Relaxed surfaces of Zr4AgN2 (Cmcm)

Miller indices refer to the conventional cell with roughly a = 3.3 Å, b = 11.5 Å, c = 11.8 Å. A slab's termination, or an adsorbate's site, needn't be the most stable one. Unless it was free, the lattice is the bulk crystal's, which may come from another functional.

A (130) slab (10 Ag, 20 N and 40 Zr atoms), relaxed in r2SCAN:
70
Lattice="7.5637 0 0 0 11.8768 0 0 0 26.7407" pbc="T T F"
Ag 7.514 8.908 7.371
Zr 2.718 8.908 7.818
Zr 5.37 7.052 7.925
Zr 5.37 10.763 7.925
N 3.226 6.687 8.126
N 3.226 11.129 8.126
N 6.213 0.751 8.554
N 6.213 5.188 8.554
Zr 0.961 6.028 8.586
Zr 0.961 11.788 8.586
Zr 4.044 1.255 8.982
Ag 1.794 2.969 8.96
Zr 6.646 2.969 8.974
Zr 4.044 4.683 8.982
Ag 5.338 8.908 9.947
Zr 0.524 8.908 10.14
Zr 3.171 7.158 10.372
Zr 3.171 10.657 10.372
N 0.921 6.651 10.635
N 0.921 11.164 10.635
Zr 6.243 0.005 10.901
Zr 6.243 5.934 10.901
N 4.027 0.755 11.156
N 4.027 5.184 11.156
Zr 1.84 1.265 11.407
Zr 1.84 4.674 11.407
Zr 4.491 2.969 11.514
Ag 7.219 2.969 11.713
Ag 3.025 8.908 12.55
Zr 5.802 8.908 12.714
Zr 0.862 7.152 12.794
Zr 0.862 10.663 12.794
N 6.247 6.674 13.131
N 6.247 11.142 13.131
Zr 4.026 0 13.37
Zr 4.026 5.938 13.37
N 1.805 0.735 13.61
N 1.805 5.203 13.61
Zr 7.19 1.214 13.947
Zr 7.19 4.725 13.947
Zr 2.25 2.969 14.027
Ag 5.027 2.969 14.191
Ag 0.833 8.908 15.028
Zr 3.561 8.908 15.227
Zr 6.212 7.203 15.334
Zr 6.212 10.612 15.334
N 4.025 6.693 15.585
N 4.025 11.122 15.585
Zr 1.809 5.943 15.839
Zr 1.809 11.872 15.839
N 7.131 0.712 16.106
N 7.131 5.226 16.106
Zr 4.882 1.219 16.368
Zr 4.882 4.719 16.368
Zr 7.528 2.969 16.601
Ag 2.714 2.969 16.794
Zr 4.008 7.194 17.759
Zr 1.407 8.908 17.767
Ag 6.258 8.908 17.78
Zr 4.008 10.622 17.759
Zr 7.091 0.089 18.155
Zr 7.091 5.849 18.155
N 1.84 6.689 18.187
N 1.84 11.126 18.187
N 4.826 0.748 18.615
N 4.826 5.19 18.615
Zr 2.682 1.114 18.815
Zr 2.682 4.825 18.815
Zr 5.334 2.969 18.922
Ag 0.538 2.969 19.369

A (001) slab (2 Ag, 4 N and 8 Zr atoms), relaxed in r2SCAN with the first 5 atoms held:
14
Lattice="3.346 0 0 1.673 5.6586 0 0 0 25.1313" pbc="T T F"
Zr 1.673 0.913 11.693
Ag 1.673 4.357 11.693
Zr 3.346 2.918 13.438
N 1.673 1.496 13.934
Zr 0 0 14.662
Zr 1.673 2.754 7.526
N 3.346 4.104 8.023
Zr 1.673 5.654 8.742
N 1.673 1.495 9.401
Zr 3.346 2.879 9.968
N 3.346 4.104 15.355
Zr 1.673 2.625 15.963
Zr 3.346 5.059 17.298
Ag 3.346 1.889 18.193

A (023) slab (16 Ag, 32 N and 64 Zr atoms), relaxed in r2SCAN:
112
Lattice="6.692 0 0 1.673 20.718 0 0 0 27.9754" pbc="T T F"
Zr 1.673 17.358 7.892
Zr 3.346 1.993 7.985
Zr 6.692 2.029 7.988
Zr 3.282 20.186 8.052
Zr 6.757 20.187 8.052
Zr 3.346 6.483 8.517
Zr 6.691 6.474 8.517
Ag 1.67 14.562 8.68
Ag 5.023 14.582 8.652
Ag 1.686 4.144 8.844
Ag 5.006 4.144 8.843
N 1.671 7.819 8.858
N 5.021 7.819 8.861
N 3.255 18.052 9.017
N 6.784 18.054 9.019
N 3.347 0.28 9.302
N 6.692 0.338 9.362
Zr 6.691 9.348 9.435
Zr 3.347 9.353 9.436
N 1.669 10.978 9.525
N 5.023 10.985 9.503
Zr 3.345 12.426 9.832
Zr 6.693 12.424 9.832
Zr 5.019 18.829 10.049
Zr 1.674 19.05 10.341
Zr 3.298 16.159 10.439
Zr 6.74 16.164 10.445
Zr 1.686 1.194 10.718
Zr 5.008 1.194 10.72
Zr 1.667 6.844 11.092
Zr 5.024 6.848 11.096
Zr 3.347 4.169 11.173
Zr 6.691 4.173 11.17
Zr 1.687 10.842 11.797
Zr 5.005 10.842 11.789
N 3.343 12.293 12.128
N 6.695 12.279 12.105
N 3.346 2.053 12.155
N 6.692 2.051 12.154
Ag 3.343 8.64 12.398
Ag 6.695 8.651 12.401
Zr 1.67 13.902 12.435
Zr 5.023 13.881 12.444
Ag 3.477 19.167 12.422
Ag 6.562 19.159 12.424
N 1.677 5.047 12.455
N 5.015 5.048 12.456
N 3.341 15.504 12.637
N 6.696 15.519 12.65
Zr 5.012 16.938 12.996
Zr 1.679 16.99 13.017
Zr 1.664 2.961 13.333
Zr 5.028 2.961 13.336
Zr 6.691 0.254 13.612
Zr 3.348 0.326 13.67
Zr 3.347 5.868 13.989
Zr 6.691 5.869 13.987
Zr 6.69 11.412 14.305
Zr 3.347 11.483 14.363
Zr 1.682 8.776 14.643
Zr 5.01 8.776 14.639
Zr 3.34 15.466 14.958
Zr 6.699 15.518 14.98
N 5.015 16.936 15.325
N 1.678 16.951 15.338
N 1.669 6.69 15.52
N 5.023 6.69 15.52
Zr 3.349 18.554 15.54
Zr 6.688 18.574 15.532
Ag 3.343 3.086 15.575
Ag 6.695 3.097 15.577
Ag 1.542 13.289 15.554
Ag 5.148 13.296 15.552
N 3.345 9.686 15.821
N 6.692 9.684 15.821
N 1.676 20.162 15.848
N 5.016 20.177 15.87
Zr 1.659 0.896 16.179
Zr 5.033 0.896 16.187
Zr 3.347 7.564 16.805
Zr 6.691 7.568 16.802
Zr 1.679 4.894 16.884
Zr 5.014 4.89 16.88
Zr 1.66 10.544 17.258
Zr 5.03 10.543 17.255
Zr 1.721 16.296 17.536
Zr 4.971 16.292 17.53
Zr 3.345 13.406 17.634
Zr 6.692 13.627 17.926
Zr 1.674 20.03 18.143
Zr 5.018 20.031 18.143
N 1.677 0.759 18.45
N 5.015 0.752 18.473
Zr 3.347 2.389 18.541
Zr 6.691 2.384 18.539
N 3.346 11.4 18.613
N 6.691 11.457 18.674
N 1.764 14.403 18.958
N 4.927 14.401 18.957
N 1.675 3.919 19.118
N 5.017 3.918 19.115
Ag 1.66 7.594 19.131
Ag 5.032 7.594 19.132
Ag 3.349 17.893 19.296
Ag 6.688 17.874 19.323
Zr 3.346 5.263 19.458
Zr 6.692 5.255 19.458
Zr 1.737 12.27 19.923
Zr 4.954 12.269 19.923
Zr 3.346 9.708 19.987
Zr 6.692 9.745 19.991
Zr 3.346 15.097 20.084

A (011) slab (6 Ag, 12 N and 24 Zr atoms), relaxed in r2SCAN with the first 19 atoms held:
42
Lattice="3.346 0 0 0 16.4054 0 0 0 27.4178" pbc="T T F"
Ag 0 0.46 11.562
Zr 1.673 6.285 11.597
Zr 1.673 14.609 11.725
Zr 0 8.931 11.844
N 1.673 4.013 12.042
N 0 6.906 12.968
Zr 1.673 1.988 13.165
Zr 0 12.715 13.285
Zr 0 4.635 13.413
Ag 1.673 10.459 13.447
N 1.673 14.055 13.972
Zr 1.673 7.411 14.553
Zr 0 15.614 14.553
N 1.673 0.768 15.134
Ag 1.673 4.364 15.659
Zr 0 10.188 15.693
Zr 0 2.107 15.821
Zr 1.673 12.835 15.941
N 0 7.917 16.139
Zr 0 2.244 7.509
Zr 1.673 4.778 7.888
N 0 0.1 8.186
N 1.673 2.874 8.891
Zr 0 14.483 9.055
Zr 1.673 8.968 9.232
Ag 0 6.617 9.269
Zr 1.673 0.674 9.376
N 0 10.215 9.827
Zr 0 3.495 10.476
Zr 1.673 11.74 10.539
N 0 13.278 11.01
N 1.673 10.796 17.085
Zr 0 5.917 17.17
Zr 1.673 0.242 17.414
Zr 1.673 8.519 17.607
Ag 0 14.215 17.826
N 0 1.612 18.062
Zr 1.673 3.173 18.425
Zr 0 11.272 18.371
N 0 4.664 19.248
Zr 1.673 5.946 19.716
Ag 0 8.571 19.976
